Relaxed structures: P63/mmc MoSe2(0001) on I-42d ZnCN2(110)

11 cells of MoSe2(0001) on 3 of ZnCN2(110), with [1-100] along [001]; the film is strained by +1.3% and −5.0% in the plane and +1.2% along its normal. The learned potential PET-MAD placed the film on the substrate, for up to three pairs of terminations. DFT then relaxed up to 6 Å on each side of the interface, with the rest of the substrate held and the rest of the film rigid, and the same atoms of each slab alone.

The interface (36 C, 44 Mo, 72 N, 88 Se and 36 Zn atoms), relaxed in r2SCAN+rVV10:
276
Lattice="5.4492 0 0 -2.7246 18.44 0 0 0 56" pbc="T T F"
N 3.701 1.429 6.653
N 0.976 7.576 6.653
N -1.748 13.723 6.653
C 4.797 1.826 6.88
C 2.072 7.973 6.88
C -0.652 14.119 6.88
N 0.507 2.255 7.088
N 3.232 8.402 7.088
N 0.507 14.549 7.088
N 4.515 5.273 7.404
N 1.791 11.42 7.404
N -0.934 17.566 7.404
Zn 2.042 1.152 7.528
Zn 0.602 4.112 7.469
Zn -0.683 7.299 7.528
Zn 3.327 10.259 7.469
Zn 2.041 13.446 7.528
Zn 0.602 16.405 7.469
C 3.395 4.938 7.758
C 0.67 11.084 7.758
C -2.055 17.231 7.758
N 2.289 4.678 8.194
N -0.436 10.825 8.194
N 2.289 16.971 8.194
N 2.243 1.418 9.583
N -0.481 7.565 9.583
N 2.243 13.711 9.583
C 3.361 1.137 9.978
C 0.636 7.284 9.978
C 3.361 13.431 9.978
Zn 2.044 4.971 10.178
Zn -0.68 11.118 10.178
Zn 2.044 17.265 10.178
N 4.482 0.795 10.332
N 1.757 6.941 10.332
N -0.967 13.088 10.332
N 0.428 3.847 10.427
N 3.153 9.993 10.427
N 0.428 16.14 10.427
Zn 0.665 1.841 10.67
Zn 3.389 7.987 10.67
Zn 0.665 14.134 10.67
C 4.77 4.223 10.787
C 2.046 10.37 10.787
C -0.679 16.516 10.787
N 3.667 4.548 11.19
N 0.943 10.694 11.19
N -1.782 16.841 11.19
N 0.929 1.615 12.658
N 3.654 7.761 12.658
N 0.929 13.908 12.658
C 2.043 1.948 13.043
C -0.681 8.095 13.043
C 2.043 14.242 13.043
Zn 3.406 4.331 13.176
Zn 0.681 10.477 13.176
Zn -2.043 16.624 13.176
N 3.158 2.333 13.377
N 0.433 8.48 13.377
N 3.158 14.627 13.377
N 1.796 5.407 13.533
N -0.929 11.553 13.533
N 1.796 17.7 13.533
Zn 4.768 1.258 13.734
Zn 2.043 7.404 13.734
Zn -0.681 13.551 13.734
C 0.681 5.022 13.867
C 3.406 11.168 13.867
C 0.681 17.315 13.867
N -0.433 4.688 14.252
N 2.291 10.835 14.252
N -0.433 16.981 14.252
N 5.016 1.459 15.731
N 2.291 7.606 15.731
N -0.433 13.752 15.731
C 0.681 1.125 16.117
C 3.406 7.272 16.117
C 0.681 13.418 16.117
Zn -0.681 4.889 16.249
Zn 2.043 11.036 16.249
Zn -0.681 17.183 16.249
N 1.796 0.74 16.451
N -0.929 6.887 16.451
N 1.796 13.033 16.451
N 3.158 3.813 16.606
N 0.433 9.96 16.606
N -2.291 16.107 16.606
Zn 3.406 1.816 16.808
Zn 0.681 7.963 16.808
Zn -2.043 14.109 16.808
C 2.043 4.198 16.94
C -0.681 10.345 16.94
C 2.043 16.492 16.94
N 0.929 4.532 17.325
N 3.653 10.679 17.325
N 0.929 16.826 17.325
N 3.669 1.609 18.8
N 0.936 7.751 18.799
N -1.774 13.901 18.798
C 4.774 1.935 19.209
C 2.039 8.083 19.206
C -0.672 14.233 19.207
Zn 0.644 4.321 19.317
Zn 3.369 10.473 19.318
Zn 0.666 16.622 19.323
N 0.43 2.316 19.577
N 4.471 5.38 19.642
N 3.145 8.468 19.571
N 1.749 11.537 19.643
N 0.433 14.616 19.577
N -0.949 17.687 19.652
Zn 2.058 1.22 19.849
Zn -0.687 7.351 19.823
Zn 2.056 13.506 19.832
C 3.346 5.036 19.987
C 0.622 11.198 19.986
C -2.075 17.338 19.988
N 2.227 4.755 20.383
N -0.5 10.922 20.38
N 2.255 17.053 20.382
N 2.324 1.488 21.848
N -0.431 7.618 21.822
N 2.332 13.766 21.827
C 0.683 7.352 22.238
C 3.434 1.208 22.268
C 3.443 13.511 22.258
Zn 2.03 4.982 22.422
Zn -0.695 11.14 22.421
Zn 2.104 17.283 22.428
N 4.551 0.853 22.62
N 1.805 7.003 22.582
Zn 3.35 8.145 22.6
N -0.89 13.166 22.625
Zn 0.672 14.286 22.636
Zn 0.654 1.99 22.657
N 0.519 3.875 22.895
N 3.234 10.028 22.852
N 0.594 16.17 22.888
C 2.069 10.459 23.023
C -0.563 16.628 23.041
C 4.799 4.302 23.052
N 3.699 4.697 23.269
N 0.973 10.852 23.264
N -1.654 17.051 23.252
Se 2.291 0.446 26.056
Se 5.023 2.131 26.066
Se 2.295 3.804 26.081
Se -0.412 5.492 26.101
Se 2.31 7.158 26.102
Se -0.424 8.827 26.101
Se 2.303 10.492 26.138
Se -0.434 12.162 26.104
Se 2.284 13.839 26.079
Se -0.442 15.509 26.09
Se 2.277 17.2 26.075
Mo 0.448 0.441 27.736
Mo 3.176 2.12 27.743
Mo 0.441 17.207 27.746
Mo 0.46 3.797 27.759
Mo 3.188 5.469 27.765
Mo 0.466 7.154 27.783
Mo 3.192 8.82 27.795
Mo 0.454 10.498 27.79
Mo 3.178 12.18 27.785
Mo 0.448 13.846 27.769
Mo -2.286 15.529 27.753
Se 2.286 0.445 29.416
Se 5.017 2.111 29.419
Se 2.3 3.785 29.433
Se -0.421 5.464 29.444
Se 2.288 13.865 29.444
Se -0.442 15.537 29.429
Se 2.284 17.214 29.42
Se 2.307 7.135 29.457
Se -0.417 8.82 29.468
Se 2.3 10.502 29.465
Se -0.43 12.182 29.459
Se 4.307 0.441 32.783
Se 1.583 2.118 32.783
Se 4.307 3.794 32.783
Se 1.583 5.471 32.783
Se 4.307 7.147 32.783
Se 1.583 8.823 32.783
Se -1.142 10.5 32.783
Se 1.583 12.176 32.783
Se -1.142 13.852 32.783
Se 1.583 15.529 32.783
Se -1.142 17.205 32.783
Mo 0.699 0.442 34.462
Mo 3.424 2.118 34.462
Mo 0.699 3.794 34.462
Mo 3.424 5.471 34.462
Mo 0.699 7.147 34.462
Mo 3.424 8.823 34.462
Mo 0.699 10.5 34.462
Mo 3.424 12.176 34.462
Mo 0.699 13.852 34.462
Mo -2.025 15.529 34.462
Mo 0.699 17.205 34.462
Se 4.308 0.442 36.141
Se 1.583 2.119 36.141
Se 4.308 3.795 36.141
Se 1.583 5.471 36.141
Se 4.308 7.148 36.141
Se 1.583 8.824 36.141
Se -1.141 10.5 36.141
Se 1.583 12.177 36.141
Se -1.141 13.853 36.141
Se 1.583 15.529 36.141
Se -1.141 17.206 36.141
Se 0.685 0.441 39.429
Se 3.41 2.118 39.429
Se 0.685 3.794 39.429
Se 3.41 5.47 39.429
Se 0.685 7.147 39.429
Se 3.41 8.823 39.429
Se 0.685 10.499 39.429
Se 3.41 12.176 39.429
Se 0.685 13.852 39.429
Se -2.039 15.528 39.429
Se 0.685 17.205 39.429
Mo 4.294 0.441 41.107
Mo 1.569 2.117 41.107
Mo 4.294 3.793 41.107
Mo 1.569 5.47 41.107
Mo 4.294 7.146 41.107
Mo 1.569 8.822 41.107
Mo -1.155 10.499 41.107
Mo 1.569 12.175 41.107
Mo -1.155 13.851 41.107
Mo 1.569 15.528 41.107
Mo -1.155 17.204 41.107
Se 0.684 0.44 42.786
Se 3.409 2.116 42.786
Se 0.684 3.793 42.786
Se 3.409 5.469 42.786
Se 0.684 7.145 42.786
Se 3.409 8.822 42.786
Se 0.684 10.498 42.786
Se 3.409 12.175 42.786
Se 0.684 13.851 42.786
Se -2.041 15.527 42.786
Se 0.684 17.204 42.786
Se 4.322 0.445 46.106
Se 1.598 2.121 46.106
Se 4.322 3.797 46.106
Se 1.598 5.474 46.106
Se 4.322 7.15 46.106
Se 1.598 8.827 46.106
Se -1.127 10.503 46.106
Se 1.598 12.179 46.106
Se -1.127 13.856 46.106
Se 1.598 15.532 46.106
Se -1.127 17.208 46.106
Mo 0.716 0.445 47.776
Mo 3.441 2.122 47.776
Mo 0.716 3.798 47.776
Mo 3.441 5.474 47.776
Mo 0.716 7.151 47.776
Mo 3.441 8.827 47.776
Mo 0.716 10.504 47.776
Mo 3.441 12.18 47.776
Mo 0.716 13.856 47.776
Mo -2.009 15.533 47.776
Mo 0.716 17.209 47.776
Se 4.322 0.447 49.451
Se 1.598 2.123 49.451
Se 4.322 3.799 49.451
Se 1.598 5.476 49.451
Se 4.322 7.152 49.451
Se 1.598 8.828 49.451
Se -1.127 10.505 49.451
Se 1.598 12.181 49.451
Se -1.127 13.857 49.451
Se 1.598 15.534 49.451
Se -1.127 17.21 49.451

The strained slab of P63/mmc MoSe2(0001) alone (44 Mo and 88 Se atoms), relaxed in r2SCAN+rVV10:
132
Lattice="5.4492 0 0 -2.7246 18.44 0 0 0 38.4" pbc="T T F"
Se 2.29 0.442 7.537
Se 5.015 2.118 7.537
Se 2.29 3.795 7.537
Se -0.435 5.471 7.537
Se 2.29 7.147 7.537
Se -0.434 8.823 7.537
Se 2.29 10.5 7.537
Se -0.435 12.176 7.537
Se 2.29 13.852 7.537
Se -0.435 15.529 7.537
Se 2.29 17.205 7.537
Mo 0.449 0.442 9.212
Mo 3.173 2.118 9.212
Mo 0.449 3.794 9.212
Mo 3.173 5.471 9.212
Mo 0.449 7.147 9.212
Mo 3.174 8.823 9.212
Mo 0.449 10.5 9.212
Mo 3.173 12.176 9.212
Mo 0.449 13.852 9.212
Mo -2.276 15.529 9.212
Mo 0.449 17.205 9.212
Se 2.29 0.442 10.886
Se 5.015 2.118 10.886
Se 2.29 3.794 10.886
Se -0.434 5.471 10.886
Se 2.29 7.147 10.886
Se -0.434 8.823 10.886
Se 2.29 10.5 10.886
Se -0.434 12.176 10.886
Se 2.29 13.852 10.886
Se -0.435 15.529 10.886
Se 2.29 17.205 10.886
Se 4.217 0.442 14.158
Se 1.493 2.119 14.158
Se 4.217 3.795 14.158
Se 1.493 5.471 14.158
Se 4.217 7.148 14.158
Se 1.493 8.824 14.158
Se -1.232 10.5 14.158
Se 1.493 12.177 14.158
Se -1.232 13.853 14.158
Se 1.493 15.53 14.158
Se -1.232 17.206 14.158
Mo 0.609 0.442 15.837
Mo 3.334 2.119 15.837
Mo 0.609 3.795 15.837
Mo 3.334 5.471 15.837
Mo 0.609 7.148 15.837
Mo 3.334 8.824 15.837
Mo 0.609 10.501 15.837
Mo 3.334 12.177 15.837
Mo 0.609 13.853 15.837
Mo -2.115 15.53 15.837
Mo 0.609 17.206 15.837
Se 4.218 0.443 17.516
Se 1.493 2.119 17.516
Se 4.218 3.796 17.516
Se 1.493 5.472 17.516
Se 4.218 7.148 17.516
Se 1.493 8.825 17.516
Se -1.231 10.501 17.516
Se 1.493 12.178 17.516
Se -1.231 13.854 17.516
Se 1.493 15.53 17.516
Se -1.231 17.207 17.516
Se 0.596 0.442 20.804
Se 3.32 2.118 20.804
Se 0.596 3.795 20.804
Se 3.32 5.471 20.804
Se 0.596 7.147 20.804
Se 3.32 8.824 20.804
Se 0.596 10.5 20.804
Se 3.32 12.177 20.804
Se 0.596 13.853 20.804
Se -2.129 15.529 20.804
Se 0.596 17.206 20.804
Mo 4.204 0.441 22.482
Mo 1.479 2.118 22.482
Mo 4.204 3.794 22.482
Mo 1.479 5.47 22.482
Mo 4.204 7.147 22.482
Mo 1.479 8.823 22.482
Mo -1.245 10.499 22.482
Mo 1.479 12.176 22.482
Mo -1.245 13.852 22.482
Mo 1.479 15.529 22.482
Mo -1.245 17.205 22.482
Se 0.594 0.441 24.16
Se 3.319 2.117 24.16
Se 0.594 3.793 24.16
Se 3.319 5.47 24.16
Se 0.594 7.146 24.16
Se 3.319 8.822 24.16
Se 0.594 10.499 24.16
Se 3.319 12.175 24.16
Se 0.594 13.852 24.16
Se -2.13 15.528 24.16
Se 0.594 17.204 24.16
Se 4.232 0.446 27.481
Se 1.508 2.122 27.481
Se 4.232 3.798 27.481
Se 1.508 5.475 27.481
Se 4.232 7.151 27.481
Se 1.508 8.827 27.481
Se -1.217 10.504 27.481
Se 1.508 12.18 27.481
Se -1.217 13.857 27.481
Se 1.508 15.533 27.481
Se -1.217 17.209 27.481
Mo 0.626 0.446 29.15
Mo 3.351 2.123 29.15
Mo 0.626 3.799 29.15
Mo 3.351 5.475 29.15
Mo 0.626 7.152 29.15
Mo 3.351 8.828 29.15
Mo 0.626 10.504 29.15
Mo 3.351 12.181 29.15
Mo 0.626 13.857 29.15
Mo -2.098 15.534 29.15
Mo 0.626 17.21 29.15
Se 4.233 0.447 30.825
Se 1.508 2.124 30.825
Se 4.232 3.8 30.825
Se 1.508 5.476 30.825
Se 4.232 7.153 30.825
Se 1.508 8.829 30.825
Se -1.217 10.505 30.825
Se 1.508 12.182 30.825
Se -1.217 13.858 30.825
Se 1.508 15.535 30.825
Se -1.217 17.211 30.825
